Relaxed structures: I-42d AgInSe2(101) on P-3m1 La2O2Se(0001)

3 cells of AgInSe2(101) on 8 of La2O2Se(0001), with [11-1] along [1-100]; the film is strained by −1.7% and −4.2% in the plane and +3.6% along its normal. The learned potential PET-MAD placed the film on the substrate, for up to three pairs of terminations. DFT then relaxed up to 6 Å on each side of the interface, with the rest of the substrate held and the rest of the film rigid, and the same atoms of each slab alone.

The interface (30 Ag, 30 In, 48 La, 48 O and 84 Se atoms), relaxed in r2SCAN+rVV10:
240
Lattice="0 7.0564 0 -16.296 0 0 0 0 61.44" pbc="T T F"
O -12.224 2.351 6.685
O -8.15 2.351 6.685
O -4.076 2.351 6.685
O -0.002 2.351 6.685
O -14.261 5.879 6.685
O -10.187 5.879 6.685
O -6.113 5.879 6.685
O -2.039 5.879 6.685
La -14.262 1.176 7.229
La -10.188 1.176 7.229
La -6.114 1.176 7.229
La -2.04 1.176 7.229
La -12.225 4.704 7.229
La -8.151 4.704 7.229
La -4.077 4.704 7.229
La -0.003 4.704 7.229
Se -12.223 0.003 9.309
Se -8.149 0.003 9.309
Se -4.075 0.003 9.309
Se -0.001 0.003 9.309
Se -14.26 3.531 9.309
Se -10.186 3.531 9.309
Se -6.112 3.531 9.309
Se -2.038 3.531 9.309
La -12.222 2.352 11.383
La -8.148 2.352 11.383
La -4.074 2.352 11.383
La 0 2.352 11.383
La -14.259 5.88 11.383
La -10.185 5.88 11.383
La -6.111 5.88 11.383
La -2.037 5.88 11.383
O -14.259 1.176 12.013
O -10.185 1.176 12.013
O -6.111 1.176 12.013
O -2.037 1.176 12.013
O -12.222 4.704 12.013
O -8.148 4.704 12.013
O -4.074 4.704 12.013
O 0 4.704 12.013
O -12.222 2.352 13.783
O -8.148 2.352 13.783
O -4.074 2.352 13.783
O 0 2.352 13.783
O -14.259 5.88 13.783
O -10.185 5.88 13.783
O -6.111 5.88 13.783
O -2.037 5.88 13.783
La -14.259 1.176 14.413
La -10.185 1.176 14.413
La -6.111 1.176 14.413
La -2.037 1.176 14.413
La -12.222 4.704 14.413
La -8.148 4.704 14.413
La -4.074 4.704 14.413
La 0 4.704 14.413
Se -12.222 0 16.474
Se -8.148 0 16.474
Se -4.074 0 16.474
Se 0 0 16.474
Se -14.259 3.528 16.474
Se -10.185 3.528 16.474
Se -6.111 3.528 16.474
Se -2.037 3.528 16.474
La -12.222 2.352 18.535
La -8.148 2.352 18.535
La -4.074 2.352 18.535
La 0 2.352 18.535
La -14.259 5.88 18.535
La -10.185 5.88 18.535
La -6.111 5.88 18.535
La -2.037 5.88 18.535
O -14.259 1.176 19.165
O -10.185 1.176 19.165
O -6.111 1.176 19.165
O -2.037 1.176 19.165
O -12.222 4.704 19.165
O -8.148 4.704 19.165
O -4.074 4.704 19.165
O 0 4.704 19.165
O -12.222 2.352 20.935
O -8.148 2.352 20.935
O -4.074 2.352 20.935
O 0 2.352 20.935
O -14.259 5.88 20.935
O -10.185 5.88 20.935
O -6.111 5.88 20.935
O -2.037 5.88 20.935
La -14.252 1.179 21.572
La -10.19 1.171 21.561
La -6.122 1.178 21.564
La -2.031 1.174 21.566
La -12.227 4.708 21.571
La -8.146 4.706 21.567
La -4.074 4.694 21.559
La 0.001 4.703 21.566
Se -12.194 0.029 23.597
Se -10.166 3.46 23.633
Se -6.088 3.542 23.594
Se -14.303 3.567 23.63
Se -16.275 7.009 23.629
Se -4.09 6.984 23.608
Se -8.194 0.048 23.65
Se -2.036 3.564 23.661
La -4.064 2.215 25.63
La -16.286 2.27 25.701
La -12.284 2.425 25.705
La -8.022 2.478 25.71
La -10.218 5.755 25.653
La -2.042 5.934 25.706
La -14.178 5.978 25.702
La -6.191 5.968 25.682
O -1.97 1.083 25.909
O -12.279 4.798 26.027
O -14.156 1.248 26.058
O -6.155 1.283 26.107
O -8.012 4.746 26.09
O -4.385 4.422 26.423
O -0.075 4.678 26.498
O -10.627 0.792 26.616
Se -10.056 3.529 28.156
Se -3.992 6.967 28.223
Se -16.088 0.412 28.368
In -4.308 4.45 28.539
Se -2.181 2.948 28.57
In -16.226 4.806 28.633
In -10.257 1.014 28.657
Se -13.772 3.892 28.829
Se -7.915 7.005 29.009
In -14.238 1.531 29.788
In -8.426 4.612 29.842
Se -6.151 3.321 30.025
In -2.498 0.228 30.286
Se -11.998 0.379 30.455
Ag -12.562 4.81 31.006
Se -0.992 5.294 31.002
Ag -1.849 2.812 31.072
Ag -6.776 0.88 31.263
Se -15.661 2.006 31.919
Se -10.035 4.182 31.868
Se -4.58 6.633 31.873
Ag -10.778 1.664 32.45
Ag -5.356 4.034 32.46
Ag -15.951 6.671 32.759
Se -8.432 0.628 33.36
Se -3 2.98 33.36
Se -13.864 5.332 33.36
In -3.571 0.552 33.986
In -14.435 2.904 33.986
In -9.003 5.256 33.986
Se -12.228 1.768 34.712
Se -6.796 4.12 34.712
Se -1.364 6.472 34.712
In -7.345 1.712 35.45
In -1.913 4.065 35.45
In -12.777 6.417 35.45
Se -5.131 0.534 36.057
Se -15.995 2.886 36.057
Se -10.563 5.238 36.057
Ag -0.314 0.469 36.878
Ag -11.178 2.821 36.878
Ag -5.746 5.173 36.878
Se -8.911 1.668 37.519
Se -3.479 4.02 37.519
Se -14.343 6.372 37.519
Ag -4.099 1.567 38.23
Ag -14.963 3.92 38.23
Ag -9.531 6.272 38.23
Se -1.843 0.475 38.991
Se -12.707 2.827 38.991
Se -7.275 5.179 38.991
In -13.278 0.399 39.617
In -7.846 2.751 39.617
In -2.414 5.103 39.617
Se -5.639 1.615 40.344
Se -0.207 3.967 40.344
Se -11.071 6.319 40.344
In -0.756 1.559 41.082
In -11.62 3.911 41.082
In -6.188 6.264 41.082
Se -14.838 0.381 41.689
Se -9.406 2.733 41.689
Se -3.974 5.085 41.689
Ag -10.021 0.315 42.51
Ag -4.588 2.667 42.51
Ag -15.453 5.02 42.51
Se -2.322 1.514 43.15
Se -13.186 3.867 43.15
Se -7.754 6.219 43.15
Ag -13.806 1.414 43.862
Ag -8.374 3.766 43.862
Ag -2.942 6.119 43.862
Se -11.55 0.322 44.623
Se -6.118 2.674 44.623
Se -0.686 5.026 44.623
In -6.689 0.246 45.249
In -1.257 2.598 45.249
In -12.121 4.95 45.249
Se -15.346 1.462 45.975
Se -9.914 3.814 45.975
Se -4.482 6.166 45.975
In -10.463 1.406 46.714
In -5.031 3.758 46.714
In -15.895 6.111 46.714
Se -8.249 0.228 47.321
Se -2.817 2.58 47.321
Se -13.681 4.932 47.321
Ag -3.431 0.162 48.141
Ag -14.295 2.514 48.141
Ag -8.863 4.867 48.141
Se -12.029 1.361 48.782
Se -6.597 3.714 48.782
Se -1.165 6.066 48.782
Ag -7.217 1.261 49.493
Ag -1.785 3.613 49.493
Ag -12.649 5.965 49.493
Se -4.947 0.173 50.272
Se -15.811 2.525 50.272
Se -10.379 4.877 50.272
In -0.089 0.096 50.865
In -10.953 2.448 50.865
In -5.521 4.801 50.865
Se -8.762 1.233 51.584
Se -3.33 3.585 51.584
Se -14.194 5.937 51.584
In -3.933 1.204 52.449
In -14.797 3.556 52.449
In -9.365 5.908 52.449
Se -12.597 2.169 52.866
Se -7.165 4.521 52.866
Se -1.733 6.873 52.866
Ag -7.059 1.881 53.399
Ag -1.627 4.233 53.399
Ag -12.491 6.585 53.399
Ag -0.583 1.65 54.057
Ag -11.447 4.002 54.057
Ag -6.015 6.354 54.057
Se -4.968 1.407 54.787
Se -15.832 3.76 54.787
Se -10.4 6.112 54.787

The strained slab of I-42d AgInSe2(101) alone (30 Ag, 30 In and 60 Se atoms), relaxed in r2SCAN+rVV10:
120
Lattice="0 7.0564 0 -16.296 0 0 0 0 40.32" pbc="T T F"
Se -15.26 0.785 6.688
Se -9.828 3.137 6.688
Se -4.396 5.489 6.688
Se -2.432 1.878 7.633
Se -13.296 4.231 7.633
Se -7.864 6.583 7.633
In -9.924 0.975 7.933
In -4.492 3.327 7.932
In -15.356 5.679 7.933
In -13.972 1.934 8.574
In -8.54 4.286 8.574
In -3.108 6.638 8.574
Se -11.922 0.527 9.431
Se -6.49 2.879 9.431
Se -1.058 5.231 9.431
Ag -7.081 0.298 9.984
Ag -1.649 2.65 9.984
Ag -12.513 5.003 9.984
Se -15.517 1.856 10.689
Se -10.084 4.208 10.689
Se -4.652 6.561 10.689
Ag -10.704 1.754 11.399
Ag -5.272 4.106 11.399
Ag -16.136 6.458 11.399
Se -8.46 0.588 12.188
Se -3.028 2.94 12.188
Se -13.892 5.292 12.188
In -3.599 0.512 12.814
In -14.463 2.864 12.814
In -9.031 5.216 12.814
Se -12.256 1.728 13.541
Se -6.824 4.08 13.541
Se -1.392 6.432 13.541
In -7.373 1.672 14.279
In -1.941 4.025 14.279
In -12.805 6.377 14.279
Se -5.159 0.494 14.886
Se -16.023 2.846 14.886
Se -10.591 5.198 14.886
Ag -0.342 0.429 15.707
Ag -11.206 2.781 15.707
Ag -5.774 5.133 15.707
Se -8.94 1.628 16.347
Se -3.507 3.98 16.347
Se -14.371 6.332 16.347
Ag -4.127 1.528 17.059
Ag -14.991 3.88 17.059
Ag -9.559 6.232 17.059
Se -1.871 0.435 17.82
Se -12.735 2.787 17.82
Se -7.303 5.139 17.82
In -13.306 0.359 18.446
In -7.874 2.711 18.446
In -2.442 5.063 18.446
Se -5.667 1.575 19.172
Se -0.235 3.927 19.172
Se -11.099 6.279 19.172
In -0.784 1.519 19.91
In -11.648 3.872 19.91
In -6.216 6.224 19.91
Se -14.866 0.341 20.517
Se -9.434 2.693 20.517
Se -4.002 5.045 20.517
Ag -10.049 0.276 21.338
Ag -4.617 2.628 21.338
Ag -15.481 4.98 21.338
Se -2.35 1.475 21.979
Se -13.214 3.827 21.979
Se -7.782 6.179 21.979
Ag -13.834 1.374 22.69
Ag -8.402 3.726 22.69
Ag -2.97 6.079 22.69
Se -11.578 0.282 23.451
Se -6.146 2.634 23.451
Se -0.714 4.986 23.451
In -6.717 0.206 24.078
In -1.285 2.558 24.078
In -12.149 4.91 24.078
Se -15.374 1.422 24.804
Se -9.942 3.774 24.804
Se -4.51 6.126 24.804
In -10.491 1.366 25.542
In -5.059 3.719 25.542
In -15.923 6.071 25.542
Se -8.277 0.188 26.149
Se -2.845 2.54 26.149
Se -13.709 4.892 26.149
Ag -3.46 0.122 26.97
Ag -14.324 2.474 26.97
Ag -8.892 4.827 26.97
Se -12.057 1.321 27.61
Se -6.625 3.674 27.61
Se -1.193 6.026 27.61
Ag -7.245 1.221 28.322
Ag -1.813 3.573 28.322
Ag -12.677 5.926 28.322
Se -4.975 0.133 29.1
Se -15.839 2.485 29.1
Se -10.407 4.837 29.1
In -0.117 0.056 29.694
In -10.981 2.408 29.694
In -5.549 4.761 29.694
Se -8.791 1.193 30.413
Se -3.359 3.545 30.413
Se -14.223 5.897 30.413
In -3.961 1.164 31.277
In -14.825 3.516 31.277
In -9.393 5.869 31.277
Se -12.625 2.129 31.695
Se -7.193 4.481 31.695
Se -1.761 6.833 31.695
Ag -7.088 1.841 32.227
Ag -1.656 4.193 32.227
Ag -12.52 6.545 32.227
Ag -0.611 1.61 32.886
Ag -11.475 3.962 32.886
Ag -6.043 6.314 32.886
Se -4.996 1.368 33.616
Se -15.86 3.72 33.616
Se -10.428 6.072 33.616

The interface (30 Ag, 30 In, 48 La, 48 O and 84 Se atoms), relaxed in r2SCAN+rVV10:
240
Lattice="0 7.0564 0 -16.296 0 0 0 0 64" pbc="T T F"
O -12.224 2.351 7.735
O -8.15 2.351 7.735
O -4.076 2.351 7.735
O -0.002 2.351 7.735
O -14.261 5.879 7.735
O -10.187 5.879 7.735
O -6.113 5.879 7.735
O -2.039 5.879 7.735
La -14.262 1.176 8.279
La -10.188 1.176 8.279
La -6.114 1.176 8.279
La -2.04 1.176 8.279
La -12.225 4.704 8.279
La -8.151 4.704 8.279
La -4.077 4.704 8.279
La -0.003 4.704 8.279
Se -12.223 0.003 10.36
Se -8.149 0.003 10.36
Se -4.075 0.003 10.36
Se -0.001 0.003 10.36
Se -14.26 3.531 10.36
Se -10.186 3.531 10.36
Se -6.112 3.531 10.36
Se -2.038 3.531 10.36
La -12.222 2.352 12.433
La -8.148 2.352 12.433
La -4.074 2.352 12.433
La 0 2.352 12.433
La -14.259 5.88 12.433
La -10.185 5.88 12.433
La -6.111 5.88 12.433
La -2.037 5.88 12.433
O -14.259 1.176 13.063
O -10.185 1.176 13.063
O -6.111 1.176 13.063
O -2.037 1.176 13.063
O -12.222 4.704 13.063
O -8.148 4.704 13.063
O -4.074 4.704 13.063
O 0 4.704 13.063
O -12.222 2.352 14.833
O -8.148 2.352 14.833
O -4.074 2.352 14.833
O 0 2.352 14.833
O -14.259 5.88 14.833
O -10.185 5.88 14.833
O -6.111 5.88 14.833
O -2.037 5.88 14.833
La -14.259 1.176 15.463
La -10.185 1.176 15.463
La -6.111 1.176 15.463
La -2.037 1.176 15.463
La -12.222 4.704 15.463
La -8.148 4.704 15.463
La -4.074 4.704 15.463
La 0 4.704 15.463
Se -12.222 0 17.524
Se -8.148 0 17.524
Se -4.074 0 17.524
Se 0 0 17.524
Se -14.259 3.528 17.524
Se -10.185 3.528 17.524
Se -6.111 3.528 17.524
Se -2.037 3.528 17.524
La -12.222 2.352 19.585
La -8.148 2.352 19.585
La -4.074 2.352 19.585
La 0 2.352 19.585
La -14.259 5.88 19.585
La -10.185 5.88 19.585
La -6.111 5.88 19.585
La -2.037 5.88 19.585
O -14.259 1.176 20.216
O -10.185 1.176 20.216
O -6.111 1.176 20.216
O -2.037 1.176 20.216
O -12.222 4.704 20.216
O -8.148 4.704 20.216
O -4.074 4.704 20.216
O 0 4.704 20.216
O -12.222 2.352 21.986
O -8.148 2.352 21.986
O -4.074 2.352 21.986
O 0 2.352 21.986
O -14.259 5.88 21.986
O -10.185 5.88 21.986
O -6.111 5.88 21.986
O -2.037 5.88 21.986
La -14.259 1.177 22.618
La -10.184 1.172 22.62
La -6.108 1.175 22.62
La -2.039 1.176 22.621
La -12.226 4.705 22.616
La -8.145 4.706 22.613
La -4.072 4.707 22.623
La 0.001 4.699 22.621
Se -10.174 3.555 24.646
Se -16.284 0.003 24.697
Se -4.067 0.026 24.687
Se -14.258 3.519 24.677
Se -6.118 3.542 24.686
Se -2.039 3.495 24.672
Se -8.115 7.026 24.654
Se -12.266 7.05 24.669
La -8.139 2.307 26.687
La -12.171 2.391 26.686
La -2.014 5.833 26.699
La -10.224 5.9 26.702
La 0 2.337 26.764
La -4.132 2.398 26.784
La -14.268 5.833 26.797
La -6.072 5.9 26.778
O -10.107 1.159 27.019
O -16.268 4.561 27.171
O -3.953 4.782 27.164
O -6.146 1.108 27.275
O -14.219 1.214 27.346
O -12.266 4.723 27.268
O -8.249 4.717 27.312
O -2.165 1.274 27.396
Ag -2.614 0.699 29.517
Ag -13.792 1.583 29.542
Se -5.716 3.875 29.504
Se -0.3 6.367 29.548
Ag -8.258 4.524 29.564
Se -11.159 1.525 29.656
Ag -1.27 4.336 30.712
Ag -6.896 2.082 30.814
Ag -12.202 6.618 30.89
Se -4.611 0.467 31.097
Se -15.46 2.731 31.145
Se -10.069 5.038 31.25
In -5.102 5.02 31.706
In -16.154 0.32 31.837
In -10.717 2.59 31.897
Se -2.933 3.865 32.581
Se -8.471 1.474 32.678
Se -13.947 6.225 32.67
In -3.522 1.431 33.256
In -14.378 3.76 33.267
In -8.858 6.053 33.313
Se -1.333 0.259 33.946
Se -6.603 4.932 33.85
Se -12.201 2.605 33.991
Ag -12.706 0.142 34.745
Ag -7.274 2.494 34.745
Ag -1.842 4.846 34.745
Se -5.007 1.341 35.385
Se -15.871 3.694 35.385
Se -10.439 6.046 35.385
Ag -0.195 1.241 36.097
Ag -11.059 3.593 36.097
Ag -5.627 5.945 36.097
Se -14.235 0.149 36.858
Se -8.803 2.501 36.858
Se -3.371 4.853 36.858
In -9.374 0.073 37.484
In -3.942 2.425 37.484
In -14.806 4.777 37.484
Se -1.735 1.289 38.211
Se -12.599 3.641 38.211
Se -7.167 5.993 38.211
In -13.148 1.233 38.948
In -7.716 3.585 38.948
In -2.284 5.937 38.948
Se -10.934 0.055 39.556
Se -5.502 2.407 39.556
Se -0.07 4.759 39.556
Ag -0.684 2.341 40.376
Ag -11.549 4.693 40.376
Ag -6.117 7.046 40.376
Se -14.714 1.188 41.017
Se -9.282 3.54 41.017
Se -3.85 5.893 41.017
Ag -9.902 1.088 41.728
Ag -4.47 3.44 41.728
Ag -15.334 5.792 41.728
Se -2.214 2.348 42.489
Se -13.078 4.7 42.489
Se -7.646 7.052 42.489
In -13.649 2.272 43.115
In -8.217 4.624 43.115
In -2.785 6.976 43.115
Se -11.442 1.136 43.842
Se -6.01 3.488 43.842
Se -0.578 5.84 43.842
In -6.559 1.08 44.58
In -1.127 3.432 44.58
In -11.991 5.784 44.58
Se -15.209 2.254 45.187
Se -9.777 4.606 45.187
Se -4.345 6.958 45.187
Ag -10.391 2.188 46.008
Ag -4.959 4.54 46.008
Ag -15.823 6.893 46.008
Se -8.125 1.035 46.648
Se -2.693 3.387 46.648
Se -13.557 5.739 46.648
Ag -3.313 0.935 47.36
Ag -14.177 3.287 47.36
Ag -8.745 5.639 47.36
Se -11.921 2.195 48.121
Se -6.489 4.547 48.121
Se -1.056 6.899 48.121
In -7.06 2.119 48.747
In -1.628 4.471 48.747
In -12.492 6.823 48.747
Se -4.853 0.983 49.474
Se -15.717 3.335 49.474
Se -10.285 5.687 49.474
In -16.266 0.927 50.212
In -10.834 3.279 50.212
In -5.402 5.631 50.212
Se -8.62 2.101 50.819
Se -3.188 4.453 50.819
Se -14.052 6.805 50.819
Ag -3.681 1.992 51.645
Ag -14.545 4.345 51.645
Ag -9.113 6.697 51.645
Se -1.468 0.776 52.313
Se -12.332 3.128 52.313
Se -6.9 5.48 52.313
Ag -13.321 0.758 53.115
Ag -7.889 3.11 53.115
Ag -2.457 5.462 53.115
Se -5.497 1.967 53.538
Se -0.065 4.319 53.538
Se -10.929 6.671 53.538
In -0.387 1.874 54.434
In -11.251 4.226 54.434
In -5.819 6.578 54.434
In -9.208 0.782 54.998
In -3.776 3.134 54.998
In -14.64 5.486 54.998
Se -14.496 0.929 55.418
Se -9.064 3.281 55.418
Se -3.632 5.633 55.418
Se -2.129 1.778 56.303
Se -12.993 4.13 56.303
Se -7.561 6.482 56.303

The strained slab of I-42d AgInSe2(101) alone (30 Ag, 30 In and 60 Se atoms), relaxed in r2SCAN+rVV10:
120
Lattice="0 7.0564 0 -16.296 0 0 0 0 40.32" pbc="T T F"
Se -11.2 1.672 6.707
Se -5.767 4.025 6.705
Se -0.339 6.378 6.706
Ag -8.037 4.658 7.448
Ag -2.606 7.014 7.448
Ag -13.468 2.307 7.452
Ag -6.77 2.161 8.132
Ag -1.337 4.511 8.132
Ag -12.2 6.862 8.132
Se -4.755 0.401 8.598
Se -15.619 2.751 8.599
Se -10.186 5.104 8.599
In -16.068 0.202 9.05
In -10.635 2.554 9.049
In -5.202 4.907 9.049
Se -8.43 1.459 9.934
Se -2.998 3.811 9.935
Se -13.861 6.164 9.934
In -3.455 1.355 10.639
In -14.319 3.708 10.639
In -8.887 6.06 10.639
Se -1.236 0.194 11.218
Se -12.1 2.546 11.218
Se -6.668 4.898 11.218
Ag -12.723 0.113 12.057
Ag -7.29 2.465 12.057
Ag -1.859 4.817 12.057
Se -5.024 1.312 12.697
Se -15.888 3.664 12.697
Se -10.456 6.016 12.697
Ag -0.212 1.212 13.409
Ag -11.076 3.564 13.409
Ag -5.644 5.916 13.409
Se -14.252 0.119 14.17
Se -8.82 2.471 14.17
Se -3.388 4.823 14.17
In -9.391 0.043 14.796
In -3.959 2.395 14.796
In -14.823 4.747 14.796
Se -1.752 1.259 15.523
Se -12.616 3.611 15.523
Se -7.184 5.963 15.523
In -13.165 1.204 16.261
In -7.733 3.556 16.261
In -2.301 5.908 16.261
Se -10.951 0.025 16.868
Se -5.519 2.377 16.868
Se -0.087 4.729 16.868
Ag -0.701 2.312 17.689
Ag -11.565 4.664 17.689
Ag -6.133 7.016 17.689
Se -14.731 1.159 18.329
Se -9.299 3.511 18.329
Se -3.867 5.863 18.329
Ag -9.919 1.058 19.04
Ag -4.487 3.411 19.04
Ag -15.351 5.763 19.04
Se -2.231 2.318 19.802
Se -13.095 4.67 19.802
Se -7.662 7.022 19.802
In -13.666 2.242 20.428
In -8.234 4.594 20.428
In -2.802 6.946 20.428
Se -11.459 1.106 21.154
Se -6.027 3.458 21.154
Se -0.595 5.81 21.154
In -6.576 1.05 21.892
In -1.144 3.403 21.892
In -12.008 5.755 21.892
Se -15.226 2.224 22.499
Se -9.794 4.576 22.499
Se -4.362 6.928 22.499
Ag -10.408 2.159 23.32
Ag -4.976 4.511 23.32
Ag -15.84 6.863 23.32
Se -8.142 1.006 23.961
Se -2.71 3.358 23.961
Se -13.574 5.71 23.961
Ag -3.33 0.905 24.672
Ag -14.194 3.257 24.672
Ag -8.762 5.61 24.672
Se -11.937 2.165 25.433
Se -6.505 4.517 25.433
Se -1.073 6.869 25.433
In -7.077 2.089 26.059
In -1.645 4.441 26.059
In -12.509 6.793 26.059
Se -4.87 0.953 26.786
Se -15.734 3.305 26.786
Se -10.302 5.657 26.786
In -16.283 0.897 27.524
In -10.851 3.249 27.524
In -5.419 5.602 27.524
Se -8.637 2.071 28.131
Se -3.205 4.423 28.131
Se -14.069 6.776 28.131
Ag -3.698 1.963 28.957
Ag -14.562 4.315 28.957
Ag -9.13 6.667 28.957
Se -1.485 0.747 29.625
Se -12.349 3.099 29.625
Se -6.917 5.451 29.625
Ag -13.338 0.728 30.428
Ag -7.906 3.081 30.428
Ag -2.474 5.433 30.428
Se -5.514 1.937 30.85
Se -0.082 4.289 30.85
Se -10.946 6.641 30.85
In -0.404 1.844 31.746
In -11.268 4.196 31.746
In -5.835 6.549 31.746
In -9.225 0.752 32.31
In -3.793 3.105 32.31
In -14.657 5.457 32.31
Se -14.513 0.9 32.73
Se -9.081 3.252 32.73
Se -3.649 5.604 32.73
Se -2.146 1.748 33.615
Se -13.01 4.1 33.615
Se -7.578 6.452 33.615
